Relaxed surfaces of Pd9Pt6Te30Cs2 (P-31m)

Miller indices refer to the conventional cell with roughly a = 7.0 Å, c = 29.8 Å. A slab's termination, or an adsorbate's site, needn't be the most stable one. Unless it was free, the lattice is the bulk crystal's, which may come from another functional.

A (0001) slab with OH added as an adsorbate (2 Cs, 1 H, 1 O, 9 Pd, 6 Pt and 30 Te atoms), relaxed in r2SCAN with the first 25 atoms held:
49
Lattice="7.0435 0 0 -3.5218 6.0999 0 0 0 46.1821" pbc="T T F"
Cs 3.522 2.033 7.207
Te -1.127 2.033 9.937
Te 2.324 4.107 9.937
Te -1.197 6.059 9.937
Pt 0 0 11.323
Pt 3.522 2.033 11.272
Pt 0 4.067 11.323
Te 4.688 0.013 12.68
Te 1.189 2.033 12.68
Te 4.688 4.053 12.68
Te 2.348 -0.001 15.243
Te -1.173 2.033 15.243
Te 2.347 4.067 15.243
Pd 0 0 16.6
Pd 3.522 2.033 16.6
Pd 0 4.067 16.6
Te 4.696 0 17.99
Te 1.174 2.033 17.99
Te -2.348 4.067 17.99
Te 2.348 0 20.464
Te -1.174 2.033 20.464
Te 2.348 4.066 20.464
Pd 0 0 21.841
Pd 3.522 2.033 21.842
Pd 0 4.067 21.841
Te 4.697 0.003 23.22
Te 1.171 2.034 23.225
Te -2.346 4.065 23.22
Te -1.163 2.036 25.649
Te 2.354 0.007 25.668
Te 2.353 4.067 25.67
Pd 0.005 0.006 27.047
Pd 3.527 2.037 27.047
Pd 0.004 4.068 27.048
Te 4.7 0.007 28.393
Te 1.175 2.038 28.406
Te -2.345 4.067 28.394
Te 2.344 0.011 31.045
Te -1.118 2.042 30.998
Te 2.337 4.06 31.051
Pt 3.516 2.038 32.344
Pt 0.005 0.006 32.389
Pt 0 4.066 32.401
Te 4.687 0.024 33.72
Te 4.662 4.057 33.737
Te 1.19 2.028 33.797
H 6.333 0.936 35.812
O -0.341 1.795 36.039
Cs -0.152 4.282 36.774

A (0001) slab with O2H added as an adsorbate (2 Cs, 1 H, 2 O, 9 Pd, 6 Pt and 30 Te atoms), relaxed in r2SCAN with the first 25 atoms held:
50
Lattice="7.0435 0 0 -3.5218 6.0999 0 0 0 46.1821" pbc="T T F"
Cs 3.522 2.033 7.207
Te -1.127 2.033 9.937
Te 2.324 4.107 9.937
Te -1.197 6.059 9.937
Pt 0 0 11.323
Pt 3.522 2.033 11.272
Pt 0 4.067 11.323
Te 4.688 0.013 12.68
Te 1.189 2.033 12.68
Te 4.688 4.053 12.68
Te 2.348 -0.001 15.243
Te -1.173 2.033 15.243
Te 2.347 4.067 15.243
Pd 0 0 16.6
Pd 3.522 2.033 16.6
Pd 0 4.067 16.6
Te 4.696 0 17.99
Te 1.174 2.033 17.99
Te -2.348 4.067 17.99
Te 2.348 0 20.464
Te -1.174 2.033 20.464
Te 2.348 4.066 20.464
Pd 0 0 21.841
Pd 3.522 2.033 21.842
Pd 0 4.067 21.841
Te 1.176 2.036 23.219
Te 4.691 4.066 23.226
Te 1.175 6.097 23.218
Te 2.36 4.068 25.647
Te -1.168 2.039 25.672
Te -1.169 6.098 25.671
Pd 0.004 0 27.049
Pd 3.525 2.037 27.049
Pd 0.005 4.069 27.049
Te 4.697 0 28.393
Te 1.176 2.039 28.396
Te 4.693 4.069 28.409
Te -1.158 2.041 31.041
Te 2.408 4.061 30.988
Te -1.159 6.083 31.044
Pt 3.538 2.032 32.381
Pt 0.006 4.059 32.358
Pt -3.503 6.091 32.381
Te 4.7 0.006 33.711
Te 1.176 2.021 33.733
Te 4.693 4.053 33.779
O 2.817 4.018 35.643
H 3.124 5.887 35.901
O 3.15 5.143 36.526
Cs 0.283 4.161 36.742

A (0001) slab with O2H added as an adsorbate (2 Cs, 1 H, 2 O, 9 Pd, 6 Pt and 30 Te atoms), relaxed in r2SCAN with the first 25 atoms held:
50
Lattice="7.0435 0 0 -3.5218 6.0999 0 0 0 46.1821" pbc="T T F"
Cs 3.522 2.033 7.207
Te -1.127 2.033 9.937
Te 2.324 4.107 9.937
Te -1.197 6.059 9.937
Pt 0 0 11.323
Pt 3.522 2.033 11.272
Pt 0 4.067 11.323
Te 4.688 0.013 12.68
Te 1.189 2.033 12.68
Te 4.688 4.053 12.68
Te 2.348 -0.001 15.243
Te -1.173 2.033 15.243
Te 2.347 4.067 15.243
Pd 0 0 16.6
Pd 3.522 2.033 16.6
Pd 0 4.067 16.6
Te 4.696 0 17.99
Te 1.174 2.033 17.99
Te -2.348 4.067 17.99
Te 2.348 0 20.464
Te -1.174 2.033 20.464
Te 2.348 4.066 20.464
Pd 0 0 21.841
Pd 3.522 2.033 21.842
Pd 0 4.067 21.841
Te 1.177 2.036 23.227
Te 4.694 4.067 23.219
Te 1.175 6.098 23.218
Te 2.338 4.054 25.648
Te 5.865 2.024 25.666
Te -1.184 6.094 25.663
Pd 3.513 2.027 27.045
Pd -0.004 4.059 27.046
Pd 3.516 6.094 27.044
Te 1.171 2.032 28.407
Te 4.687 4.062 28.393
Te 1.173 6.094 28.389
Te 5.872 2.019 31.026
Te 2.315 4.007 30.999
Te -1.186 6.086 31.029
Pt 3.514 6.086 32.335
Pt 3.506 2.013 32.38
Pt -0.009 4.039 32.385
Te 4.674 4.058 33.739
Te 1.199 6.099 33.709
Te 1.154 1.995 33.77
H 3.719 2.042 35.874
O 2.068 2.799 36.413
O 3.07 1.761 36.537
Cs 0.07 4.506 36.885

A (0001) slab (2 Cs, 9 Pd, 6 Pt and 30 Te atoms), relaxed in r2SCAN with the first 25 atoms held:
47
Lattice="7.0435 0 0 -3.5218 6.0999 0 0 0 46.1821" pbc="T T F"
Cs 3.522 2.033 7.207
Te -1.127 2.033 9.937
Te 2.324 4.107 9.937
Te -1.197 6.059 9.937
Pt 0 0 11.323
Pt 3.522 2.033 11.272
Pt 0 4.067 11.323
Te 4.688 0.013 12.68
Te 1.189 2.033 12.68
Te 4.688 4.053 12.68
Te 2.348 -0.001 15.243
Te -1.173 2.033 15.243
Te 2.347 4.067 15.243
Pd 0 0 16.6
Pd 3.522 2.033 16.6
Pd 0 4.067 16.6
Te 4.696 0 17.99
Te 1.174 2.033 17.99
Te -2.348 4.067 17.99
Te 2.348 0 20.464
Te -1.174 2.033 20.464
Te 2.348 4.066 20.464
Pd 0 0 21.841
Pd 3.522 2.033 21.842
Pd 0 4.067 21.841
Te 4.696 0 23.227
Te 1.174 2.034 23.227
Te -2.347 4.066 23.227
Te 2.36 0.002 25.662
Te -1.162 2.035 25.662
Te 2.361 4.068 25.663
Pd 0.013 0.002 27.055
Pd 3.534 2.035 27.054
Pd 0.013 4.069 27.055
Te 4.709 0.004 28.412
Te 1.188 2.034 28.413
Te -2.335 4.068 28.414
Te -1.157 2.048 30.947
Te 2.347 4.068 30.949
Te -1.157 6.089 30.948
Pt 0.011 0.002 32.303
Pt 3.533 2.035 32.303
Pt 0.013 4.068 32.353
Te 4.73 0.044 33.689
Te 1.208 1.993 33.69
Te 4.662 4.068 33.694
Cs -0.006 4.066 36.407
